Relaxed surfaces of KNbSe2 (R3m)

Miller indices refer to the conventional cell with roughly a = 3.6 Å, c = 24.1 Å. A slab's termination, or an adsorbate's site, needn't be the most stable one. Unless it was free, the lattice is the bulk crystal's, which may come from another functional.

A (0001) slab (4 K, 4 Nb and 8 Se atoms), relaxed in r2SCAN+rVV10 with the first 6 atoms held:
16
Lattice="3.6006 0 0 0 6.2364 0 0 0 31.6338" pbc="T T F"
Se 1.8 1.039 13.397
Se 0 4.158 13.397
K 0 2.079 15.817
K 1.8 5.197 15.817
Se 0 0 18.193
Se 1.8 3.118 18.193
K 0 0.015 7.956
Se 1.8 1.071 10.181
Se 0 4.126 10.153
Nb 0 2.086 11.78
Nb 1.8 5.189 11.762
Nb 1.8 1.052 19.811
Nb 0 4.146 19.811
Se 1.8 3.138 21.432
Se 0 6.219 21.407
K 1.8 1.015 23.703

A (0001) slab (2 K, 2 Nb and 4 Se atoms), relaxed in r2SCAN+rVV10 with the first 3 atoms held:
8
Lattice="3.6006 0 0 -1.8003 3.1182 0 0 0 29.2135" pbc="T T F"
Nb 0 2.079 11.774
Se 1.8 1.039 13.397
K 0 2.079 15.817
K 0 0 7.797
Se 1.8 1.039 10.152
Se 0 0 18.173
Nb 1.8 1.039 19.804
Se 0 0 21.392

A (01-12) slab (5 K, 5 Nb and 10 Se atoms), relaxed in r2SCAN+rVV10 with the first 6 atoms held:
20
Lattice="3.6006 0 0 0 8.3014 0 0 0 29.048" pbc="T T F"
Se 0 0.002 12.211
Nb 0 6.212 13.818
Se 1.8 4.385 14.419
K 0 1.825 14.83
Se 1.8 7.523 15.23
Nb 1.8 5.431 16.836
K 0 1.694 7.277
Se 1.8 4.128 8.084
Se 1.8 7.725 8.727
Nb 0 5.823 9.067
K 1.8 2.273 10.824
Nb 1.8 6.681 11.172
Se 0 4.808 11.48
Se 0 3.617 17.47
K 1.8 1.039 18.092
Se 0 6.755 18.2
Nb 0 4.745 19.85
Se 1.8 2.941 20.584
Se 1.8 6.146 21.146
K 0 0.438 21.596

A (10-11) slab (10 K, 10 Nb and 20 Se atoms), relaxed in r2SCAN+rVV10 with the first 20 atoms held:
40
Lattice="7.2011 0 0 -1.8003 8.1039 0 0 0 31.0221" pbc="T T F"
Se 1.8 2.002 12.214
Se 5.401 2.002 12.214
Se 0 6.892 12.629
Se 3.601 6.892 12.629
K 1.8 4.669 13.965
K 5.401 4.669 13.965
Nb 1.8 0.659 14.483
Nb 5.401 0.659 14.483
Se 0 2.402 15.306
Se 3.601 2.402 15.306
Se 1.8 7.292 15.722
Se 5.401 7.292 15.722
K 0 5.069 17.057
K 3.601 5.069 17.057
Nb 0 1.059 17.576
Nb 3.601 1.059 17.576
Se 1.8 2.802 18.399
Se 5.401 2.802 18.399
Se 0 7.692 18.814
Se 3.601 7.692 18.814
K 2.776 4.056 7.108
Se 0.032 1.52 7.514
Se 5.348 5.994 8.132
Nb -0.475 8.014 9.013
Nb 4.046 8.046 9
Se 3.579 1.579 9.107
Se 1.768 6.465 9.495
K -0.049 3.728 9.861
K 3.823 4.397 10.643
Nb 3.594 0.263 11.445
Nb 0 0.256 11.471
K 1.739 5.502 20.34
K 5.457 5.477 20.307
Nb 1.801 1.456 20.67
Nb 5.401 1.454 20.671
Se 0.001 3.172 21.472
Se 3.599 3.234 21.472
Se 0.004 0.002 21.931
Se 3.6 0.044 21.963
K 3.609 6.011 23.522
